Relaxed structures from a DFT study of Ta(NtBu)(NEt2)3 adsorbed on bare Si(100), with buckled dimers (p(2×2))

They can include metastable forms and reference structures, such as a clean host or a free molecule. Learned potentials proposed many of the starting structures, and made any amorphous part.

A slab (C16H71N4Si112Ta), relaxed in r2SCAN+rVV10 with the first 64 atoms held:
204
Lattice="15.3747 0 0 0 15.3747 0 0 0 33" pbc="T T F"
H 4.983 0.012 5.007
H 6.548 0.012 5.007
H 12.671 0.012 5.007
H 14.235 0.012 5.007
H 1.136 3.827 5
H 2.708 3.827 5
H 8.823 3.827 5
H 10.395 3.827 5
H 4.98 3.861 5
H 6.551 3.861 5
H 12.667 3.861 5
H 14.239 3.861 5
H 1.14 7.676 5.007
H 2.704 7.676 5.007
H 4.983 7.699 5.007
H 6.548 7.699 5.007
H 8.827 7.676 5.007
H 10.391 7.676 5.007
H 12.671 7.699 5.007
H 14.235 7.699 5.007
H 1.136 11.514 5
H 2.708 11.514 5
H 4.98 11.548 5
H 6.551 11.548 5
H 8.823 11.514 5
H 10.395 11.514 5
H 12.667 11.548 5
H 14.239 11.548 5
H 1.14 15.363 5.007
H 2.704 15.363 5.007
H 8.827 15.363 5.007
H 10.391 15.363 5.007
Si 0 0 5.929
Si 3.844 0 5.929
Si 7.687 0 5.929
Si 11.531 0 5.929
Si 0 3.844 5.929
Si 3.844 3.844 5.929
Si 7.687 3.844 5.929
Si 11.531 3.844 5.929
Si 0 7.687 5.929
Si 3.844 7.687 5.929
Si 7.687 7.687 5.929
Si 11.531 7.687 5.929
Si 0 11.531 5.929
Si 3.844 11.531 5.929
Si 7.687 11.531 5.929
Si 11.531 11.531 5.929
Si 0 1.922 7.287
Si 3.844 1.922 7.287
Si 7.687 1.922 7.287
Si 11.531 1.922 7.287
Si 0 5.766 7.287
Si 3.844 5.766 7.287
Si 7.687 5.766 7.287
Si 11.531 5.766 7.287
Si 0 9.609 7.287
Si 3.844 9.609 7.287
Si 7.687 9.609 7.287
Si 11.531 9.609 7.287
Si 0 13.453 7.287
Si 3.844 13.453 7.287
Si 7.687 13.453 7.287
Si 11.531 13.453 7.287
Si 13.451 1.943 8.643
Si 1.924 1.989 8.642
Si 9.607 1.976 8.637
Si 5.764 5.708 8.645
Si 9.607 5.748 8.639
Si 13.455 5.719 8.642
Si 1.923 5.756 8.648
Si 5.767 9.63 8.647
Si 13.453 9.632 8.642
Si 1.922 9.659 8.642
Si 9.609 9.661 8.642
Si 1.919 13.439 8.646
Si 9.611 13.418 8.632
Si 13.449 13.402 8.65
Si 5.766 1.927 8.653
Si 5.767 13.399 8.653
Si 1.931 0.036 9.904
Si 9.596 0.007 9.878
Si 1.919 7.713 9.924
Si 5.75 7.665 9.906
Si 9.6 7.706 9.905
Si 13.463 7.674 9.907
Si 5.77 15.344 9.94
Si 13.437 15.363 9.921
Si 5.752 3.811 10.093
Si 13.467 3.823 10.088
Si 1.933 3.876 10.099
Si 9.602 3.863 10.085
Si 5.77 11.511 10.107
Si 9.607 11.55 10.097
Si 13.452 11.512 10.1
Si 1.926 11.55 10.086
Si 0.001 0.015 11.223
Si 3.84 7.688 11.244
Si 7.673 7.688 11.214
Si 11.532 7.691 11.2
Si 15.371 7.692 11.246
Si 7.72 15.337 11.237
Si 11.488 15.369 11.22
Si 3.834 0.018 11.254
Si 3.844 3.841 11.522
Si 7.682 3.845 11.486
Si 0.011 3.868 11.501
Si 11.532 3.877 11.469
Si 0.007 11.509 11.492
Si 3.838 11.522 11.498
Si 7.699 11.539 11.519
Si 11.526 11.524 11.505
Si 7.652 1.782 12.7
Si 11.515 1.841 12.713
Si 7.544 5.872 12.727
Si 11.642 5.893 12.72
Si 7.764 9.497 12.737
Si 11.421 9.479 12.734
Si 3.961 13.541 12.748
Si 15.335 13.549 12.709
Si 11.638 13.59 12.74
Si 0.161 1.849 12.756
Si 3.786 1.81 12.769
Si 3.936 5.872 12.764
Si 15.265 5.879 12.77
Si 0.092 9.503 12.773
Si 3.726 9.508 12.763
Si 7.608 13.578 12.787
Si 13.534 0.93 13.435
Si 9.587 6.711 13.398
Si 1.915 6.75 13.485
Si 5.746 8.636 13.476
Si 13.443 8.63 13.493
Si 1.963 14.443 13.484
Si 5.738 1.043 13.803
Si 9.644 14.081 13.95
Si 9.593 1.254 13.991
Si 13.517 14.092 14.117
Si 1.953 1.29 14.206
Si 5.754 6.413 14.208
Si 13.433 6.397 14.217
Si 9.584 8.903 14.153
Si 1.914 8.972 14.216
Si 5.748 14.058 14.21
H 8.045 3.826 14.544
H 11.34 11.533 14.548
H 10.595 3.968 14.636
H 8.683 11.644 15.339
C 7.988 3.705 15.627
C 11.364 11.525 15.639
N 9.534 1.767 15.705
C 10.452 4.052 15.715
H 7.628 12.982 15.744
N 9.688 13.456 15.742
H 7.151 3.04 15.844
H 10.225 5.099 15.932
H 12.391 11.299 15.935
H 11.778 13.587 15.927
H 7.772 4.689 16.049
H 10.717 10.718 15.98
C 8.565 12.494 16.023
H 12.09 1.923 16.126
C 9.298 3.172 16.187
H 11.392 3.809 16.209
C 10.997 12.874 16.2
H 7.391 15.169 16.242
H 13.372 0.814 16.546
Ta 9.734 0.092 16.645
H 5.252 0.574 16.858
C 12.519 1.366 16.956
H 13.377 13.698 17.247
H 10.956 12.806 17.29
C 7.176 15.172 17.338
N 11.514 0.377 17.389
H 6.369 1.817 17.423
C 8.506 11.991 17.453
H 6.829 14.154 17.544
C 6.049 0.786 17.572
H 13.675 3.042 17.603
H 7.56 11.464 17.587
C 9.231 3.208 17.712
H 9.305 11.286 17.682
C 12.997 2.312 18.047
H 9.211 4.249 18.039
N 8.427 0.056 18.082
H 8.33 2.72 18.082
H 10.102 2.728 18.162
H 8.544 12.81 18.177
C 13.347 14.204 18.212
H 14.169 14.919 18.229
H 12.171 2.858 18.505
C 12.01 14.885 18.478
H 5.638 0.685 18.577
H 11.243 14.137 18.698
H 13.545 1.792 18.833
H 13.532 13.47 18.998
H 12.091 0.117 19.386
C 8.203 0.317 19.496
H 7.632 1.247 19.594
H 10.144 1.161 19.921
H 7.556 14.894 19.886
C 9.461 0.413 20.327
H 9.981 14.832 20.382
H 9.201 0.712 21.343
